Relaxed structures from a DFT study of the reaction Si2H6(g) → Si2H5* + H* (dissociative adsorption) at two bonded surface atoms (bare Ge and bare Ge) on otherwise H-covered Si(110)

They can include metastable forms and reference structures, such as a clean host or a free molecule. Learned potentials proposed many of the starting structures, and made any amorphous part.

A slab (Ge2H28Si60), relaxed in r2SCAN+rVV10 with the first 24 atoms held:
90
Lattice="11.5311 0 0 0 10.8716 0 0 0 27.5" pbc="T T F"
H 0 0.499 6
H 3.844 0.499 6
H 7.687 0.499 6
H 1.922 3.578 6
H 5.766 3.578 6
H 9.609 3.578 6
H 0 5.934 6
H 3.844 5.934 6
H 7.687 5.934 6
H 1.922 9.014 6
H 5.766 9.014 6
H 9.609 9.014 6
Si 0 1.359 7.217
Si 3.844 1.359 7.217
Si 7.687 1.359 7.217
Si 1.922 2.718 7.217
Si 5.766 2.718 7.217
Si 9.609 2.718 7.217
Si 0 6.795 7.217
Si 3.844 6.795 7.217
Si 7.687 6.795 7.217
Si 1.922 8.154 7.217
Si 5.766 8.154 7.217
Si 9.609 8.154 7.217
Si -0.001 0 9.129
Si 3.842 0.004 9.138
Si 1.924 4.073 9.131
Si 5.766 4.084 9.123
Si 9.612 4.079 9.129
Si 0.006 5.435 9.131
Si 3.84 5.437 9.129
Si 7.689 5.435 9.13
Si 1.922 9.516 9.129
Si 5.761 9.514 9.131
Si 9.609 9.513 9.129
Si 7.685 10.869 9.128
Si 0.004 1.357 11.049
Si 7.687 1.358 11.046
Si 5.757 2.709 11.031
Si 9.612 2.713 11.042
Si 3.835 6.804 11.042
Si 7.682 6.797 11.047
Si 9.613 8.144 11.041
Si 3.84 1.346 11.075
Si 1.926 2.716 11.051
Si 0.008 6.793 11.052
Si 1.922 8.171 11.056
Si 5.76 8.156 11.052
Si 5.745 4.117 12.932
Si 7.697 10.836 12.943
Si 0.007 0.006 12.974
Si 3.867 0.053 13.046
Si 1.917 4.05 12.985
Si 9.609 4.075 12.956
Si 0.006 5.427 12.968
Si 3.811 5.446 12.96
Si 7.693 5.434 12.967
Si 1.946 9.539 12.978
Si 5.751 9.514 12.973
Si 9.631 9.501 12.956
Ge 5.589 2.408 14.598
Si 7.707 1.337 14.854
Si 11.527 1.385 14.877
Si 1.958 2.667 14.882
Si 9.6 2.714 14.865
Si 0.005 6.799 14.874
Si 3.836 6.809 14.874
Si 7.691 6.807 14.871
Si 5.765 8.143 14.884
Si 9.617 8.143 14.871
Si 1.918 8.156 14.88
Ge 3.715 1.038 15.313
H 7.652 0.476 16.075
H 11.502 0.503 16.085
H 1.875 3.58 16.069
H 9.578 3.586 16.079
H 5.782 3.791 16.089
H 0.007 5.934 16.093
H 3.823 5.921 16.079
H 7.709 5.93 16.085
H 1.907 9.007 16.109
H 5.775 9.005 16.106
H 9.609 9.02 16.083
Si 6.076 3.826 17.585
H 7.542 3.639 17.709
H 5.701 5.197 18.011
H 5.399 0.826 18.403
H 3.428 2.268 18.417
Si 4.875 2.174 18.722
H 5.086 2.45 20.169

A slab (Ge2H28Si60), relaxed in r2SCAN+rVV10 with the first 24 atoms held:
90
Lattice="11.5311 0 0 0 10.8716 0 0 0 27.5" pbc="T T F"
H 0 0.499 6
H 3.844 0.499 6
H 7.687 0.499 6
H 1.922 3.578 6
H 5.766 3.578 6
H 9.609 3.578 6
H 0 5.934 6
H 3.844 5.934 6
H 7.687 5.934 6
H 1.922 9.014 6
H 5.766 9.014 6
H 9.609 9.014 6
Si 0 1.359 7.217
Si 3.844 1.359 7.217
Si 7.687 1.359 7.217
Si 1.922 2.718 7.217
Si 5.766 2.718 7.217
Si 9.609 2.718 7.217
Si 0 6.795 7.217
Si 3.844 6.795 7.217
Si 7.687 6.795 7.217
Si 1.922 8.154 7.217
Si 5.766 8.154 7.217
Si 9.609 8.154 7.217
Si -0.001 -0.001 9.129
Si 3.842 0.004 9.139
Si 1.924 4.072 9.132
Si 5.765 4.083 9.122
Si 9.612 4.078 9.13
Si 0.006 5.435 9.132
Si 3.84 5.436 9.128
Si 7.689 5.435 9.128
Si 1.921 9.516 9.129
Si 5.761 9.514 9.131
Si 9.609 9.513 9.129
Si 7.685 10.868 9.127
Si 0.004 1.355 11.049
Si 7.687 1.356 11.046
Si 5.757 2.706 11.029
Si 9.612 2.711 11.043
Si 3.834 6.806 11.038
Si 7.681 6.798 11.042
Si 9.613 8.145 11.042
Si 3.841 1.344 11.079
Si 1.926 2.714 11.052
Si 0.008 6.794 11.053
Si 1.922 8.174 11.058
Si 5.759 8.157 11.053
Si 5.743 4.115 12.929
Si 3.81 5.444 12.95
Si 7.695 10.837 12.945
Si 0.006 0.008 12.978
Si 1.916 4.047 12.986
Si 9.608 4.073 12.958
Si 0.006 5.425 12.968
Si 7.693 5.431 12.956
Si 1.947 9.542 12.983
Si 5.751 9.51 12.978
Si 9.63 9.502 12.958
Si 3.871 0.056 13.057
Ge 5.583 2.416 14.6
Si 7.698 1.341 14.855
Si 11.524 1.389 14.881
Si 1.958 2.667 14.887
Si 9.593 2.714 14.869
Si 0.006 6.797 14.874
Si 3.834 6.803 14.864
Si 7.696 6.796 14.861
Si 5.769 8.131 14.888
Si 9.616 8.14 14.87
Si 1.919 8.154 14.881
Ge 3.721 1.044 15.333
H 7.643 0.476 16.072
H 11.499 0.504 16.088
H 1.872 3.584 16.072
H 9.56 3.583 16.086
H 5.747 3.948 16.091
H 0.006 5.933 16.095
H 3.814 5.902 16.058
H 7.727 5.9 16.06
H 1.913 8.999 16.113
H 5.777 8.988 16.113
H 9.602 9.012 16.085
Si 5.852 3.775 17.598
H 7.15 3.099 17.843
H 4.739 2.874 17.984
H 6.785 6.755 18.312
H 4.386 6.449 18.527
Si 5.713 5.822 18.732
H 5.88 5.505 20.175
